Relaxed crystal structures

ScGa2N3 (I4/mmm), relaxed in r2SCAN:
{"group": "I4/mmm", "cell": {"a": 3.098, "c": 12.694}, "sites": [["Sc", "2a", 0, 0, 0], ["Ga", "4e", 0, 0, 0.3307], ["N", "2b", 0, 0, 0.5], ["N", "4e", 0, 0, 0.1725]]}

ScGa2N3 (Cmc21), relaxed in r2SCAN:
{"group": "Cmc2_1", "cell": {"a": 9.929, "b": 5.729, "c": 5.183}, "sites": [["Sc", "4a", 0, 0.3239, 0], ["Ga", "8b", 0.1701, 0.834, 0.0102], ["N", "8b", 0.1771, 0.8458, 0.3862], ["N", "4a", 0, 0.3181, 0.4109]]}

ScGa2N3 (R3m), relaxed in r2SCAN:
{"group": "R3m", "cell": {"a": 3.207, "c": 23.57}, "sites": [["Sc", "3a", 0, 0, 0.3953], ["Ga", "3a", 0, 0, 0.8464], ["Ga", "3a", 0, 0, 0.6231], ["N", "3a", 0, 0, -0.0104], ["N", "3a", 0, 0, 0.7662], ["N", "3a", 0, 0, 0.5421]]}

ScGa2N3 (P3m1), relaxed in r2SCAN:
{"group": "P3m1", "cell": {"a": 3.183, "c": 101.406}, "sites": [["Sc", "1b", "1/3", "2/3", 0.0148], ["Sc", "1a", 0, 0, 0.0399], ["Sc", "1c", "2/3", "1/3", 0.0653], ["Sc", "1b", "1/3", "2/3", 0.0908], ["Sc", "1a", 0, 0, 0.1164], ["Sc", "1c", "2/3", "1/3", 0.142], ["Sc", "1b", "1/3", "2/3", 0.1676], ["Sc", "1a", 0, 0, 0.1932], ["Sc", "1c", "2/3", "1/3", 0.2188], ["Sc", "1b", "1/3", "2/3", 0.2444], ["Sc", "1a", 0, 0, 0.2701], ["Sc", "1c", "2/3", "1/3", 0.2957], ["Sc", "1b", "1/3", "2/3", 0.3218], ["Ga", "1c", "2/3", "1/3", 0.3509], ["Ga", "1b", "1/3", "2/3", 0.3768], ["Ga", "1c", "2/3", "1/3", 0.428], ["Ga", "1c", "2/3", "1/3", 0.4792], ["Ga", "1c", "2/3", "1/3", 0.5304], ["Ga", "1c", "2/3", "1/3", 0.5815], ["Ga", "1c", "2/3", "1/3", 0.6327], ["Ga", "1c", "2/3", "1/3", 0.6839], ["Ga", "1c", "2/3", "1/3", 0.735], ["Ga", "1c", "2/3", "1/3", 0.7862], ["Ga", "1c", "2/3", "1/3", 0.8374], ["Ga", "1c", "2/3", "1/3", 0.8886], ["Ga", "1c", "2/3", "1/3", 0.9398], ["Ga", "1c", "2/3", "1/3", 0.991], ["Ga", "1a", 0, 0, 0.4024], ["Ga", "1a", 0, 0, 0.4536], ["Ga", "1a", 0, 0, 0.5048], ["Ga", "1a", 0, 0, 0.5559], ["Ga", "1a", 0, 0, 0.6071], ["Ga", "1a", 0, 0, 0.6583], ["Ga", "1a", 0, 0, 0.7095], ["Ga", "1a", 0, 0, 0.7606], ["Ga", "1a", 0, 0, 0.8118], ["Ga", "1a", 0, 0, 0.863], ["Ga", "1a", 0, 0, 0.9142], ["Ga", "1a", 0, 0, 0.9654], ["N", "1a", 0, 0, -0.0014], ["N", "1c", "2/3", "1/3", 0.0258], ["N", "1b", "1/3", "2/3", 0.0518], ["N", "1a", 0, 0, 0.0775], ["N", "1c", "2/3", "1/3", 0.1031], ["N", "1b", "1/3", "2/3", 0.1287], ["N", "1a", 0, 0, 0.1543], ["N", "1c", "2/3", "1/3", 0.1799], ["N", "1b", "1/3", "2/3", 0.2055], ["N", "1a", 0, 0, 0.2311], ["N", "1c", "2/3", "1/3", 0.2567], ["N", "1b", "1/3", "2/3", 0.2823], ["N", "1a", 0, 0, 0.3076], ["N", "1c", "2/3", "1/3", 0.3322], ["N", "1b", "1/3", "2/3", 0.3577], ["N", "1c", "2/3", "1/3", 0.4089], ["N", "1c", "2/3", "1/3", 0.46], ["N", "1c", "2/3", "1/3", 0.5112], ["N", "1c", "2/3", "1/3", 0.5624], ["N", "1c", "2/3", "1/3", 0.6136], ["N", "1c", "2/3", "1/3", 0.6647], ["N", "1c", "2/3", "1/3", 0.7159], ["N", "1c", "2/3", "1/3", 0.7671], ["N", "1c", "2/3", "1/3", 0.8182], ["N", "1c", "2/3", "1/3", 0.8694], ["N", "1c", "2/3", "1/3", 0.9207], ["N", "1c", "2/3", "1/3", 0.972], ["N", "1a", 0, 0, 0.3833], ["N", "1a", 0, 0, 0.4344], ["N", "1a", 0, 0, 0.4856], ["N", "1a", 0, 0, 0.5368], ["N", "1a", 0, 0, 0.588], ["N", "1a", 0, 0, 0.6391], ["N", "1a", 0, 0, 0.6903], ["N", "1a", 0, 0, 0.7415], ["N", "1a", 0, 0, 0.7927], ["N", "1a", 0, 0, 0.8438], ["N", "1a", 0, 0, 0.895], ["N", "1a", 0, 0, 0.9463]]}

ScGa2N3 (Imm2), relaxed in r2SCAN:
{"group": "Imm2", "cell": {"a": 3.155, "b": 28.768, "c": 4.608}, "sites": [["Sc", "2a", 0, 0, 0.5], ["Sc", "4d", 0, 0.4461, 0.4847], ["Ga", "4d", 0, 0.3855, 0.9083], ["Ga", "4d", 0, 0.1668, 0.9002], ["Ga", "4d", 0, 0.277, 0.8956], ["N", "2a", 0, 0, 0.0139], ["N", "4d", 0, 0.4482, 0.0389], ["N", "4d", 0, 0.1112, 0.1326], ["N", "4d", 0, 0.3315, 0.1493], ["N", "4d", 0, 0.2224, 0.1467]]}

ScGa2N3 (Pnma), relaxed in r2SCAN:
{"group": "Pnma", "cell": {"a": 15.604, "b": 3.156, "c": 5.662}, "sites": [["Sc", "4c", -0.0054, 0.75, 0.2682], ["Ga", "4c", 0.1305, 0.25, 0.0682], ["Ga", "4c", 0.2037, 0.25, 0.4988], ["N", "4c", 0.0766, 0.75, 0.9317], ["N", "4c", 0.0818, 0.25, 0.4024], ["N", "4c", 0.2484, 0.25, 0.149]]}

ScGa2N3 (Imm2), relaxed in r2SCAN:
{"group": "Imm2", "cell": {"a": 3.176, "b": 124.291, "c": 4.518}, "sites": [["Sc", "2a", 0, 0, 0.5], ["Sc", "4d", 0, 0.4872, 0.5], ["Sc", "4d", 0, 0.0255, 0.4999], ["Sc", "4d", 0, 0.4616, 0.4997], ["Sc", "4d", 0, 0.051, 0.4985], ["Sc", "4d", 0, 0.4358, 0.4955], ["Sc", "4d", 0, 0.0763, 0.4811], ["Ga", "4d", 0, 0.0907, 0.9002], ["Ga", "4d", 0, 0.3971, 0.8937], ["Ga", "4d", 0, 0.1159, 0.8886], ["Ga", "4d", 0, 0.3714, 0.8895], ["Ga", "4d", 0, 0.1414, 0.8895], ["Ga", "4d", 0, 0.3458, 0.8897], ["Ga", "4d", 0, 0.167, 0.8897], ["Ga", "4d", 0, 0.3203, 0.8898], ["Ga", "4d", 0, 0.1925, 0.8899], ["Ga", "4d", 0, 0.2947, 0.8899], ["Ga", "4d", 0, 0.2181, 0.89], ["Ga", "4d", 0, 0.2692, 0.89], ["Ga", "4d", 0, 0.2436, 0.89], ["N", "2a", 0, 0, 0], ["N", "4d", 0, 0.4872, 0.0001], ["N", "4d", 0, 0.0255, 0.0001], ["N", "4d", 0, 0.4616, 0.0002], ["N", "4d", 0, 0.051, 0.001], ["N", "4d", 0, 0.4359, 0.0019], ["N", "4d", 0, 0.0759, 0.0223], ["N", "4d", 0, 0.4101, 0.1249], ["N", "4d", 0, 0.1032, 0.1423], ["N", "4d", 0, 0.3842, 0.1395], ["N", "4d", 0, 0.1287, 0.1397], ["N", "4d", 0, 0.3586, 0.1395], ["N", "4d", 0, 0.1542, 0.1397], ["N", "4d", 0, 0.333, 0.1397], ["N", "4d", 0, 0.1797, 0.1398], ["N", "4d", 0, 0.3075, 0.1399], ["N", "4d", 0, 0.2053, 0.1399], ["N", "4d", 0, 0.2819, 0.14], ["N", "4d", 0, 0.2308, 0.14], ["N", "4d", 0, 0.2564, 0.14]]}

ScGa2N3 (Cmc21), relaxed in r2SCAN:
{"group": "Cmc2_1", "cell": {"a": 3.286, "b": 17.329, "c": 5.171}, "sites": [["Sc", "4a", 0, 0.7822, 0.985], ["Ga", "4a", 0, 0.1063, -0.0105], ["Ga", "4a", 0, 0.4491, -0.012], ["N", "4a", 0, 0.784, 0.393], ["N", "4a", 0, 0.1013, 0.3662], ["N", "4a", 0, 0.4442, 0.3664]]}

ScGa2N3 (R3m), no spin, relaxed in r2SCAN:
{"group": "R3m", "cell": {"a": 3.198, "c": 94.036}, "sites": [["Sc", "3a", 0, 0, 0.351], ["Sc", "3a", 0, 0, 0.0456], ["Sc", "3a", 0, 0, 0.7401], ["Sc", "3a", 0, 0, 0.4349], ["Ga", "3a", 0, 0, 0.7979], ["Ga", "3a", 0, 0, 0.4923], ["Ga", "3a", 0, 0, 0.8533], ["Ga", "3a", 0, 0, 0.5476], ["Ga", "3a", 0, 0, 0.9086], ["Ga", "3a", 0, 0, 0.6029], ["Ga", "3a", 0, 0, 0.9639], ["Ga", "3a", 0, 0, 0.6581], ["N", "3a", 0, 0, -0.0001], ["N", "3a", 0, 0, 0.6949], ["N", "3a", 0, 0, 0.3895], ["N", "3a", 0, 0, 0.0841], ["N", "3a", 0, 0, 0.7779], ["N", "3a", 0, 0, 0.472], ["N", "3a", 0, 0, 0.833], ["N", "3a", 0, 0, 0.5273], ["N", "3a", 0, 0, 0.8882], ["N", "3a", 0, 0, 0.5826], ["N", "3a", 0, 0, 0.9435], ["N", "3a", 0, 0, 0.6378]]}

ScGa2N3 (Imm2), relaxed in r2SCAN:
{"group": "Imm2", "cell": {"a": 3.068, "b": 9.458, "c": 4.957}, "sites": [["Sc", "2a", 0, 0, 0.47], ["Ga", "4d", 0, 0.1743, 0.9019], ["N", "2a", 0, 0, 0.0807], ["N", "4d", 0, 0.3379, 0.1302]]}

ScGa2N3 (Pmn21), relaxed in r2SCAN:
{"group": "Pmn2_1", "cell": {"a": 3.157, "b": 34.769, "c": 5.061}, "sites": [["Sc", "2a", 0, 0.0218, 0.0031], ["Sc", "2a", 0, 0.1107, 0.0082], ["Sc", "2a", 0, 0.8425, 0.0037], ["Sc", "2a", 0, 0.9326, 1], ["Ga", "2a", 0, 0.193, 0.0367], ["Ga", "2a", 0, 0.2464, 0.5304], ["Ga", "2a", 0, 0.3531, 0.0337], ["Ga", "2a", 0, 0.4066, 0.5335], ["Ga", "2a", 0, 0.5133, 0.0335], ["Ga", "2a", 0, 0.5668, 0.5336], ["Ga", "2a", 0, 0.6733, 0.0331], ["Ga", "2a", 0, 0.7272, 0.5344], ["N", "2a", 0, 0.0215, 0.4505], ["N", "2a", 0, 0.11, 0.4448], ["N", "2a", 0, 0.1947, 0.4154], ["N", "2a", 0, 0.2452, 0.913], ["N", "2a", 0, 0.3537, 0.4147], ["N", "2a", 0, 0.4061, 0.9148], ["N", "2a", 0, 0.5137, 0.4148], ["N", "2a", 0, 0.5663, 0.9147], ["N", "2a", 0, 0.6742, 0.4146], ["N", "2a", 0, 0.726, 0.9146], ["N", "2a", 0, 0.8417, 0.4464], ["N", "2a", 0, 0.9322, 0.4539]]}
